Relaxed surfaces of AgSbO3 (Fd-3m)

Miller indices refer to the conventional cell with roughly a = 10.3 Å. A slab's termination, or an adsorbate's site, needn't be the most stable one. Unless it was free, the lattice is the bulk crystal's, which may come from another functional.

A (111) slab (16 Ag, 48 O and 16 Sb atoms), relaxed in r2SCAN with the first 34 atoms held:
80
Lattice="7.2727 0 0 0 12.5968 0 0 0 26.2763" pbc="T T F"
Sb 0 0 11.212
Sb 3.636 0 11.212
Sb 1.818 3.149 11.212
Ag 5.455 3.149 11.212
Sb 0 6.298 11.212
Sb 3.636 6.298 11.212
Ag 1.818 9.448 11.212
Sb 5.455 9.448 11.212
O 0.368 1.887 11.654
O 3.268 1.887 11.654
O 5.455 5.674 11.654
O 4.005 8.185 11.654
O 6.904 8.185 11.654
O 1.818 11.973 11.654
O 1.818 3.575 13.138
O 0.368 6.086 13.138
O 3.268 6.086 13.138
O 5.455 9.873 13.138
O 4.005 12.384 13.138
O 6.904 12.384 13.138
Ag 0 2.099 14.181
Ag 3.636 2.099 14.181
Sb 1.818 5.249 14.181
Ag 5.455 5.249 14.181
Ag 0 8.398 14.181
Ag 3.636 8.398 14.181
Ag 1.818 11.547 14.181
Sb 5.455 11.547 14.181
O 5.455 0.624 15.224
O 0.368 4.412 15.224
O 3.268 4.412 15.224
O 1.818 6.923 15.224
O 4.005 10.71 15.224
O 6.904 10.71 15.224
O 4.779 7.951 6.823
Ag 3.465 9.529 7.516
O 5.443 5.063 7.692
O 1.871 10.915 7.804
Sb 1.854 0.284 8.053
Sb 5.407 6.957 8.279
Ag 3.737 3.876 8.494
Ag 7.152 3.901 8.5
Ag 0.151 9.876 8.533
Ag 1.814 7.707 8.628
Ag 5.471 1.63 8.754
O 1.801 2.886 9.211
O 7.09 6.563 9.207
O 0.295 0.281 9.255
O 3.381 0.358 9.27
O 3.808 6.602 9.281
O 5.599 8.824 9.275
O 4.016 10.707 10.768
O 6.898 10.712 10.795
O 5.46 0.645 10.857
O 0.337 4.421 10.873
O 3.297 4.42 10.868
O 1.813 6.926 10.877
O 7.239 2.157 16.323
O 1.843 11.207 16.464
O 4.108 2.378 16.744
O 5.461 4.87 16.811
O 0.271 8.522 16.765
Ag 2.014 1.012 16.924
O 3.179 8.614 16.957
Sb 3.618 4.228 17.094
Sb 1.749 7.272 17.115
Ag 5.391 7.451 17.055
Sb 5.684 1.168 17.152
Sb 7.272 3.987 17.17
Sb 0.073 10.557 17.167
Sb 3.641 10.642 17.202
O 1.886 3.541 17.719
O 0.413 5.941 17.705
O 3.251 6.074 17.689
O 5.477 9.964 17.656
O 7.001 12.428 17.736
O 4.167 12.527 17.652
O 6.197 2.79 18.428
O 1.306 9.9 18.725
O 2.503 10.636 18.922

A (110) slab (12 Ag, 36 O and 12 Sb atoms), relaxed in r2SCAN with the first 24 atoms held:
60
Lattice="7.2727 0 0 0 10.2852 0 0 0 25.3091" pbc="T T F"
Sb 1.818 2.571 10.836
Ag 5.455 2.571 10.836
Ag 1.818 7.714 10.836
Sb 5.455 7.714 10.836
O 0.368 3.857 11.205
O 3.268 3.857 11.205
O 4.005 6.428 11.205
O 6.904 6.428 11.205
Ag 0 0 12.655
Ag 3.636 0 12.655
O 1.818 1.807 12.655
O 5.455 4.378 12.655
Sb 0 5.143 12.655
Sb 3.636 5.143 12.655
O 1.818 5.907 12.655
O 5.455 8.478 12.655
O 0.368 3.857 14.104
O 3.268 3.857 14.104
O 4.005 6.428 14.104
O 6.904 6.428 14.104
Sb 1.818 2.571 14.473
Ag 5.455 2.571 14.473
Ag 1.818 7.714 14.473
Sb 5.455 7.714 14.473
Sb 1.818 2.638 7.239
O 0.263 1.518 7.618
O 3.374 1.518 7.618
O 4.722 9.239 7.598
O 6.187 9.239 7.598
Ag 5.455 2.88 7.998
O 1.818 9.634 8.687
Sb 3.686 0.032 8.96
Sb 7.223 0.032 8.96
O 1.818 3.537 9.002
O 5.455 6.723 9.042
Ag 4.02 5.055 9.212
Ag 6.889 5.055 9.212
O 5.455 0.902 9.303
O 0.434 1.259 10.443
O 3.202 1.259 10.443
O 3.958 8.97 10.408
O 6.951 8.97 10.408
O 0.434 1.259 14.867
O 3.202 1.259 14.867
O 3.958 8.97 14.901
O 6.951 8.97 14.901
O 5.455 0.902 16.006
Ag 4.02 5.055 16.097
Ag 6.889 5.055 16.097
Sb 3.686 0.032 16.349
Sb 7.223 0.032 16.349
O 1.818 3.537 16.308
O 5.455 6.723 16.267
O 1.818 9.634 16.622
Ag 5.455 2.88 17.311
O 0.263 1.518 17.691
O 3.374 1.518 17.691
O 4.722 9.239 17.711
O 6.187 9.239 17.711
Sb 1.818 2.638 18.07

A (111) slab (8 Ag, 24 O and 8 Sb atoms), relaxed in r2SCAN with the first 17 atoms held:
40
Lattice="7.2727 0 0 -3.6364 6.2984 0 0 0 24.7918" pbc="T T F"
O 1.818 0.624 10.771
O -0.368 4.412 10.771
O 4.005 4.412 10.771
Sb 0 0 11.212
Sb 3.636 0 11.212
Sb -1.818 3.149 11.212
Ag 1.818 3.149 11.212
O -0.368 1.887 11.654
O 4.005 1.887 11.654
O 1.818 5.674 11.654
O -1.818 3.575 13.138
O -3.268 6.086 13.138
O -0.368 6.086 13.138
Ag 0 2.099 14.181
Ag 3.636 2.099 14.181
Sb -1.818 5.249 14.181
Ag 1.818 5.249 14.181
O -0.279 1.939 7.286
O 3.915 1.939 7.286
O 1.818 5.57 7.286
Ag 1.818 1.504 7.699
Ag 0.394 3.972 7.699
Ag 3.243 3.972 7.699
Sb 5.455 1.05 8.251
O 4.013 0.217 9.318
O 6.897 0.217 9.318
O 5.455 2.715 9.318
O 1.818 0.62 15.3
O -0.372 4.414 15.3
O 4.008 4.414 15.3
O 0.357 2.306 17.028
O 3.279 2.306 17.028
O 1.818 4.836 17.028
Ag 5.455 1.05 17.073
Sb 1.818 0.984 17.201
Sb -0.057 4.232 17.201
Sb 3.693 4.232 17.201
O -1.818 3.609 17.835
O -3.238 6.069 17.835
O -0.398 6.069 17.835

A (331) slab (20 Ag, 60 O and 20 Sb atoms), relaxed in r2SCAN with the first 39 atoms held:
100
Lattice="7.2727 0 0 3.6364 15.8506 0 0 0 25.8472" pbc="T T F"
Sb 1.818 2.086 10.803
Ag 5.455 2.086 10.803
Sb 3.636 10.011 10.803
Sb 7.273 10.011 10.803
O 9.091 9.267 10.978
O 0.368 0.919 11.457
O 3.268 0.919 11.457
O 5.455 6.764 11.568
O 3.268 11.595 11.919
O 7.641 11.595 11.919
Ag 3.636 5.005 11.983
Ag 7.273 5.005 11.983
Ag 5.455 12.931 11.983
Sb 9.091 12.931 11.983
O 7.641 14.267 12.047
O 10.541 14.267 12.047
O 1.818 3.247 12.397
O 4.005 9.092 12.509
O 6.904 9.092 12.509
O 5.455 0.744 12.987
Sb 0 0 13.163
Sb 3.636 0 13.163
Ag 1.818 7.925 13.163
Sb 5.455 7.925 13.163
O 5.455 15.106 13.338
O 4.005 6.758 13.816
O 6.904 6.758 13.816
O 9.091 12.604 13.928
O 0.368 1.584 14.279
O 3.268 1.584 14.279
Sb 1.818 2.92 14.342
Ag 5.455 2.92 14.342
Ag 3.636 10.845 14.342
Ag 7.273 10.845 14.342
O 3.268 4.256 14.406
O 7.641 4.256 14.406
O 5.455 9.087 14.757
O 7.641 14.932 14.869
O 10.541 14.932 14.869
O 0.353 0.106 6.96
O 3.283 0.106 6.96
Ag 5.455 0.31 7.062
O 3.189 2.778 7.179
O 7.721 2.778 7.179
Sb 1.818 1.292 7.297
Ag 4.078 9.326 7.599
Ag 6.831 9.326 7.599
O 3.282 13.117 7.607
O 7.627 13.117 7.607
O 5.455 7.536 7.662
Ag 5.455 12.954 7.794
O 5.455 3.899 7.943
O 1.818 5.047 8.215
Sb 3.582 4.168 8.436
Sb 7.327 4.168 8.436
Sb 9.091 12.218 8.472
O 3.168 10.822 9.015
O 7.741 10.822 9.015
O 1.818 0.958 9.204
Ag 3.62 14.97 9.2
Ag 7.289 14.97 9.2
O 4.003 5.735 9.495
O 6.906 5.735 9.495
Sb 5.455 7.113 9.572
O 3.945 8.34 9.825
O 6.964 8.34 9.825
O 9.091 13.324 10.042
O 3.334 3.207 10.094
O 7.576 3.207 10.094
Ag 1.818 6.996 10.051
O 5.455 10.718 10.566
O 1.818 6.578 15.353
Ag 5.455 13.814 15.447
Sb 3.642 5.835 15.579
Sb 7.267 5.835 15.579
Sb 9.091 13.892 15.62
O 5.455 5.077 15.729
Ag 9.091 8.789 16.079
O 1.818 2.413 16.215
O 3.77 10.079 16.447
O 7.139 10.079 16.447
O 3.289 12.774 16.416
O 7.62 12.774 16.416
O 4.038 7.43 16.694
O 6.871 7.43 16.694
Sb 5.455 8.77 16.673
O 3.216 4.838 17.236
O 7.693 4.838 17.236
O 9.091 15.16 17.16
Ag 4.092 0.938 17.476
Ag 6.818 0.938 17.476
Sb 1.818 3.514 17.739
Ag 5.455 3.591 17.8
Sb 3.707 11.457 17.804
Sb 7.202 11.457 17.804
O 5.455 12.414 18.062
O 5.455 9.823 18.345
O 9.091 11.267 18.518
O 3.298 2.569 18.588
O 7.611 2.569 18.588

A (210) slab (20 Ag, 60 O and 20 Sb atoms), relaxed in r2SCAN with the first 38 atoms held:
100
Lattice="10.2852 0 0 -5.1426 11.4992 0 0 0 25.8992" pbc="T T F"
O 3.857 4.491 10.883
O 6.428 3.792 11.116
Ag 2.571 2.3 11.225
Sb 7.714 2.3 11.225
Ag 0 8.049 11.225
Sb 5.143 8.049 11.225
O 9 0.808 11.334
O 1.286 0.109 11.567
O 1.807 6.325 11.8
O 5.907 6.325 11.8
O 6.428 1.041 12.033
O 3.857 0.342 12.266
Ag 0 4.6 12.375
Sb 5.143 4.6 12.375
Sb -2.571 10.349 12.375
Ag 2.571 10.349 12.375
O -3.857 8.857 12.484
O 3.857 8.158 12.717
O 4.378 2.875 12.95
O 8.478 2.875 12.95
O -1.286 9.091 13.183
O 1.286 8.391 13.416
Ag 0 1.15 13.525
Sb 5.143 1.15 13.525
Ag -2.571 6.9 13.525
Sb 2.571 6.9 13.525
O 3.857 5.408 13.633
O 6.428 4.709 13.866
O -3.336 10.924 14.1
O 0.765 10.924 14.1
O 1.286 5.641 14.333
O -1.286 4.942 14.566
Ag 2.571 3.45 14.674
Sb 7.714 3.45 14.674
Sb 0 9.199 14.674
Ag 5.143 9.199 14.674
O 6.428 1.958 14.783
O 3.857 1.259 15.016
O 6.52 0.697 6.64
O -3.291 8.171 7.357
O 8.998 2.56 7.593
O 1.532 3.029 7.557
Sb -0.042 6.925 7.716
Ag 2.45 1.145 7.939
Sb 7.724 1.197 7.887
Ag 5.466 6.825 8.035
O -1.563 10.775 8.096
O -0.676 5.169 8.277
O 3.854 5.333 8.383
O 3.548 11.268 8.743
Sb 0.091 3.406 8.787
Sb -2.604 9.253 8.818
O -4.105 10.547 8.78
Ag 5.028 3.5 8.968
O 1.482 7.052 8.983
O -1.078 7.885 9.075
Ag 2.48 9.2 9.228
O 6.734 1.8 9.46
O 0.678 1.673 9.575
Ag 4.68 0.246 9.842
O 6.534 7.908 9.846
Sb 2.671 5.751 9.952
O 3.809 7.351 10.027
O 1.313 4.323 10.084
Sb 5.105 11.44 10.091
Ag -2.389 5.767 10.183
O -1.29 3.513 10.305
O -1.871 9.813 10.614
O 4.343 9.788 10.777
O -0.755 7.471 15.138
O 3.433 7.559 15.229
Ag 7.658 0.131 15.815
O 1.197 1.429 15.768
O 8.911 2.22 15.768
Sb -0.041 5.824 15.804
O -1.318 9.968 15.846
Sb -2.58 11.461 15.826
Ag 4.674 5.074 15.958
O 0.674 4.084 16.251
O 1.307 9.317 16.264
O 6.818 4.085 16.419
O -4.013 10.13 16.49
Sb 2.627 7.972 16.912
Sb 0.159 2.424 17.149
O 1.198 6.68 17.092
Ag 3.676 2.534 17.263
O -1.348 5.963 17.298
O 3.546 9.678 17.4
O 3.19 0.363 17.608
Ag 0.042 10.865 17.576
Sb 7.842 4.586 17.963
Ag 2.536 4.855 18.043
O 3.717 6.782 17.96
O 9.886 0.71 18.099
Sb 5.229 10.384 18.052
O 1.653 2.869 18.332
O -1.229 3.203 18.408
Ag 5.822 7.206 19.09
O 6.639 5.189 19.217
O 5.731 9.364 19.497
